Relaxed structures: Fm-3m SrF2(110) on I4/mmm Ba2ZrO4(001)

3 cells of SrF2(110) on 4 of Ba2ZrO4(001), with [001] along [1-10]; the film is strained by +2.4% and −3.4% in the plane and +0.7% along its normal. The learned potential PET-MAD placed the film on the substrate, for up to three pairs of terminations. DFT then relaxed up to 6 Å on each side of the interface, with the rest of the substrate held and the rest of the film rigid, and the same atoms of each slab alone.

The interface (24 Ba, 54 F, 48 O, 27 Sr and 12 Zr atoms), relaxed in r2SCAN+rVV10:
165
Lattice="4.1816 4.1816 0 -8.3632 8.3632 0 0 0 50.4" pbc="T T F"
O -0.012 4.186 6.9
O 4.17 4.186 6.9
O -4.193 8.367 6.9
O -0.012 8.367 6.9
Ba -2.087 2.093 7.018
Ba 2.094 2.093 7.018
Ba -6.269 6.275 7.018
Ba -2.087 6.275 7.018
Zr -0.003 0.002 8.964
O -0.007 2.093 8.97
Zr -4.185 4.184 8.964
O -2.095 4.179 8.968
Zr -0.003 4.184 8.964
O 2.086 4.179 8.968
O -4.188 6.275 8.97
O -0.007 6.275 8.97
O -6.277 8.36 8.968
Zr -4.185 8.366 8.964
O -2.095 8.36 8.968
O -4.188 10.457 8.97
Ba 2.088 2.091 10.973
Ba -2.094 6.273 10.973
Ba 2.088 6.273 10.973
Ba -2.094 10.454 10.973
O -0.005 0.008 11.115
O -4.187 4.19 11.115
O -0.005 4.19 11.115
O -4.187 8.371 11.115
O -2.091 2.091 13.578
O 2.091 2.091 13.578
O -6.272 6.272 13.578
O -2.091 6.272 13.578
Ba 0 0 13.714
Ba -4.182 4.182 13.714
Ba 0 4.182 13.714
Ba -4.182 8.363 13.714
Zr -2.091 2.091 15.696
O 0 2.091 15.696
Zr 2.091 2.091 15.696
O -2.091 4.182 15.696
O 2.091 4.182 15.696
Zr -6.272 6.272 15.696
O -4.182 6.272 15.696
Zr -2.091 6.272 15.696
O 0 6.272 15.696
O -6.272 8.363 15.696
O -2.091 8.363 15.696
O -4.182 10.454 15.696
Ba 0 0 17.679
Ba -4.182 4.182 17.679
Ba 0 4.182 17.679
Ba -4.182 8.363 17.679
O -2.091 2.091 17.815
O 2.091 2.091 17.815
O -6.272 6.272 17.815
O -2.091 6.272 17.815
O -4.262 8.205 20.203
O 0.005 0.198 20.299
O -4.002 4.195 20.333
Ba 2.033 2.087 20.418
O -0.077 4.107 20.4
Ba -2.093 6.227 20.43
Ba -6.218 6.294 20.385
Ba -2.061 2.119 20.454
O -4.187 10.457 22.127
O -2.076 8.374 22.196
Zr -4.157 8.379 22.337
O 2.109 4.2 22.396
O -0.006 6.278 22.425
O -6.274 8.361 22.39
Zr -4.181 12.503 22.413
Zr 0.05 4.213 22.53
O -4.135 6.261 22.462
Zr -0.023 8.349 22.452
O 0.013 2.088 22.673
O -2.08 4.157 22.708
Ba -6.244 6.293 24.273
O -4.088 8.563 24.343
Ba -1.963 2.156 24.446
Ba -2.147 6.256 24.425
Ba -6.255 10.36 24.405
O -0.4 8.34 24.547
O -4.181 12.14 24.501
O 0.279 4.413 24.627
F -5.861 6.593 26.903
F 1.735 2.735 26.981
F -3.075 3.332 27.035
F -1.339 5.836 26.985
F -0.745 0.959 27.074
Sr 0.991 5.07 27.125
Sr -1.239 8.299 27.107
Sr -4.165 11.159 27.118
F -3.594 8.812 27.291
Sr -4.828 7.603 29.014
Sr 0.552 1.852 29.086
Sr -2.207 4.634 29.09
F -4.567 5.118 29.088
F -2.381 7.141 29.125
F -7.324 7.85 29.085
F -5.298 10.045 29.113
F -1.922 2.162 29.196
F 0.186 4.253 29.153
F -5.955 6.477 31.127
F -3.908 8.526 31.147
F -0.405 0.851 31.164
F 1.632 2.918 31.154
F -3.216 3.667 31.165
Sr 1.303 5.372 31.194
F -1.146 5.701 31.157
Sr -1.466 8.19 31.163
Sr -4.244 10.965 31.162
Sr 0.623 1.902 33.209
F -1.835 2.232 33.209
F 0.292 4.362 33.209
Sr -2.165 4.69 33.209
F -4.622 5.02 33.209
F -2.496 7.149 33.209
Sr -4.953 7.478 33.209
F -7.41 7.808 33.209
F -5.283 9.937 33.209
F -0.405 0.877 35.265
F 1.65 2.929 35.265
F -3.193 3.665 35.265
Sr 1.319 5.387 35.265
F -1.138 5.717 35.265
F -5.98 6.452 35.265
Sr -1.468 8.175 35.265
F -3.925 8.505 35.265
Sr -4.256 10.963 35.265
Sr 0.623 1.902 37.32
F -1.835 2.232 37.321
F 0.292 4.362 37.32
Sr -2.165 4.69 37.32
F -4.622 5.02 37.321
F -2.496 7.149 37.32
Sr -4.953 7.478 37.32
F -7.41 7.808 37.321
F -5.283 9.937 37.32
F -0.4 0.88 39.388
F 1.65 2.929 39.389
F -3.188 3.667 39.388
Sr 1.319 5.388 39.352
F -1.138 5.716 39.389
F -5.976 6.455 39.388
Sr -1.469 8.176 39.352
F -3.926 8.504 39.389
Sr -4.257 10.963 39.352
F -1.83 2.234 41.398
F 0.291 4.356 41.4
F -4.618 5.022 41.398
F -2.497 7.144 41.4
F -7.406 7.809 41.398
F -5.285 9.932 41.4
Sr 0.623 1.901 41.5
Sr -2.165 4.689 41.5
Sr -4.953 7.476 41.5
Sr 1.321 5.386 43.322
Sr -1.466 8.174 43.322
Sr -4.254 10.961 43.322
F -0.474 0.803 43.468
F 1.727 3.002 43.477
F -3.262 3.591 43.468
F -1.061 5.79 43.477
F -6.05 6.378 43.468
F -3.849 8.577 43.477

The strained slab of Fm-3m SrF2(110) alone (54 F and 27 Sr atoms), relaxed in r2SCAN+rVV10:
81
Lattice="4.1816 4.1816 0 -8.3632 8.3632 0 0 0 30.24" pbc="T T F"
F -0.461 0.806 6.915
F 1.741 3.007 6.91
F -3.247 3.596 6.913
F -1.048 5.794 6.908
F -6.036 6.382 6.915
F -3.834 8.583 6.911
Sr 1.336 5.391 7.066
Sr -1.45 8.18 7.066
Sr -4.239 10.967 7.066
Sr 0.637 1.907 8.88
Sr -2.15 4.695 8.878
Sr -4.938 7.483 8.882
F -1.814 2.242 8.984
F 0.305 4.362 8.983
F -4.602 5.03 8.985
F -2.482 7.149 8.983
F -7.389 7.817 8.984
F -5.271 9.939 8.984
F -0.388 0.883 11
F 1.662 2.934 10.999
F -3.176 3.672 11.001
Sr 1.333 5.393 11.034
F -1.124 5.72 11
F -5.964 6.458 11.001
Sr -1.454 8.18 11.034
F -3.912 8.509 10.999
Sr -4.242 10.968 11.034
Sr 0.636 1.907 13.065
F -1.821 2.237 13.065
F 0.306 4.367 13.065
Sr -2.152 4.695 13.065
F -4.609 5.025 13.065
F -2.482 7.154 13.065
Sr -4.939 7.483 13.065
F -7.397 7.812 13.065
F -5.27 9.942 13.065
F -0.391 0.882 15.12
F 1.664 2.934 15.121
F -3.179 3.67 15.12
Sr 1.333 5.392 15.121
F -1.124 5.722 15.121
F -5.967 6.457 15.12
Sr -1.455 8.18 15.121
F -3.912 8.509 15.121
Sr -4.243 10.967 15.121
Sr 0.636 1.907 17.176
F -1.821 2.237 17.176
F 0.306 4.367 17.176
Sr -2.152 4.695 17.176
F -4.609 5.025 17.176
F -2.482 7.154 17.176
Sr -4.939 7.483 17.176
F -7.397 7.812 17.176
F -5.27 9.942 17.176
F -0.387 0.885 19.243
F 1.663 2.933 19.245
F -3.175 3.672 19.243
Sr 1.332 5.393 19.208
F -1.125 5.721 19.245
F -5.962 6.46 19.243
Sr -1.455 8.181 19.208
F -3.912 8.509 19.245
Sr -4.243 10.968 19.208
F -1.817 2.239 21.254
F 0.304 4.361 21.256
F -4.604 5.027 21.254
F -2.484 7.149 21.256
F -7.392 7.814 21.254
F -5.271 9.937 21.256
Sr 0.636 1.906 21.356
Sr -2.151 4.694 21.356
Sr -4.939 7.481 21.356
Sr 1.335 5.391 23.178
Sr -1.453 8.178 23.178
Sr -4.24 10.966 23.178
F -0.461 0.808 23.324
F 1.74 3.007 23.332
F -3.249 3.596 23.324
F -1.048 5.795 23.332
F -6.036 6.383 23.324
F -3.835 8.582 23.332
